Relaxed structures from a DFT study of the gas-phase oxidative addition Rh(EtCp) + HCl → RhH(EtCp)Cl

They can include metastable forms and fragments. Learned potentials proposed many of the starting structures.

A free molecule (7 C, 1 Cl, 10 H and 1 Rh atoms, singlet), relaxed in ωB97X-D3(BJ):
19
pbc="F F F"
Rh 0.891 1.143 0.709
C -2.196 0.282 -0.93
H -1.852 0.201 -1.973
H -1.978 1.303 -0.581
H -3.287 0.137 -0.929
C -1.521 -0.755 -0.033
H -1.935 -0.705 0.987
H -1.728 -1.774 -0.406
C -0.03 -0.604 0.061
C 0.781 -0.917 1.212
H 0.41 -1.244 2.182
C 2.119 -0.603 0.876
H 2.98 -0.667 1.54
C 2.172 -0.278 -0.547
H 3.069 0.014 -1.093
C 0.878 -0.301 -1.047
H 0.571 -0.023 -2.055
Cl 0.337 3.197 -0.053
H 0.319 1.594 2.082

The reactants' complex (7 C, 1 Cl, 10 H and 1 Rh atoms, triplet), relaxed in ωB97X-D3(BJ):
19
pbc="F F F"
Rh 0.917 0.975 1.032
C -2.086 0.336 -1.088
H -2.007 1.203 -0.413
H -1.549 0.586 -2.017
H -3.147 0.192 -1.345
C -1.501 -0.913 -0.427
H -1.63 -1.779 -1.102
H -2.072 -1.15 0.486
C -0.045 -0.789 -0.062
C 1.006 -0.291 -0.895
H 0.887 0.102 -1.905
C 2.241 -0.41 -0.192
H 3.225 -0.135 -0.573
C 1.965 -0.979 1.091
H 2.702 -1.239 1.85
C 0.553 -1.215 1.167
H 0.024 -1.686 1.996
Cl 0.219 3.278 0.64
H 0.3 3.914 1.756
